Relaxed point defects in CdAl2BeSe5 (P1)

Each is one defect in a periodic cell, named by the atoms that it adds and removes. Nearby atoms may have rearranged, and its site needn't be the most stable one. Unless it was free, the lattice is the bulk crystal's, which may come from another functional.

One Cd vacancy (Al14Be7Cd6Se35), relaxed in r2SCAN+rVV10:
62
Lattice="-2.3468 3.7507 9.5024 0.2464 11.1579 -4.6505 -14.8041 10.0776 9.7064" pbc="T T T"
Se -1.895 9.38 -1.038
Be -0.842 11.467 -0.772
Se -2.108 12.697 0.543
Al -2.132 8.103 1.031
Se -1.044 1.225 1.789
Se -5.464 14.135 1.945
Al -5.644 9.789 2.057
Se -3.389 9.238 2.718
Se -8.988 15.649 2.815
Cd -3.505 5.064 2.853
Cd -2.25 11.6 2.904
Se -6.658 11.253 3.711
Be -6.733 6.721 4.004
Be -5.482 13.184 4.047
Se -4.667 6.452 4.72
Se -10.246 12.836 4.759
Se -3.386 13.007 4.766
Se -7.999 7.978 5.285
Se -6.677 14.521 5.357
Al -6.744 9.95 5.731
Al -12.302 16.344 5.931
Al -5.415 16.447 5.86
Se -4.492 9.559 6.583
Al -4.621 5.107 6.652
Al -3.348 11.654 6.691
Se -10.065 15.934 6.744
Al -10.199 11.557 6.777
Al -8.925 18.071 6.801
Se -2.393 4.609 7.379
Se -7.982 11.037 7.481
Se -6.705 17.582 7.53
Cd -8.103 6.878 7.639
Se -13.556 17.469 7.629
Cd -6.845 13.407 7.703
Cd -13.705 13.299 7.804
Cd -12.427 19.856 7.815
Se -5.521 6.571 8.433
Se -11.113 12.991 8.543
Se -9.863 19.479 8.606
Be -4.5 8.659 8.68
Be -11.317 8.598 8.839
Be -10.077 15.03 8.859
Se -9.249 8.27 9.528
Se -14.892 14.742 9.596
Se -8.008 14.808 9.558
Se -13.577 21.299 9.648
Se -5.731 9.923 10.007
Se -12.562 9.873 10.154
Se -11.365 16.206 10.201
Al -11.303 11.811 10.699
Al -10.075 18.172 10.682
Se -9.047 11.376 11.415
Se -14.67 17.83 11.491
Al -14.71 13.425 11.555
Al -13.543 19.947 11.585
Se -12.404 13.36 12.14
Se -15.714 14.83 13.339
Se -14.452 21.399 13.387
Be -14.66 16.859 13.553
Se -15.847 18.126 14.928
Al -15.917 13.552 15.419
Se -13.668 13.199 16.214
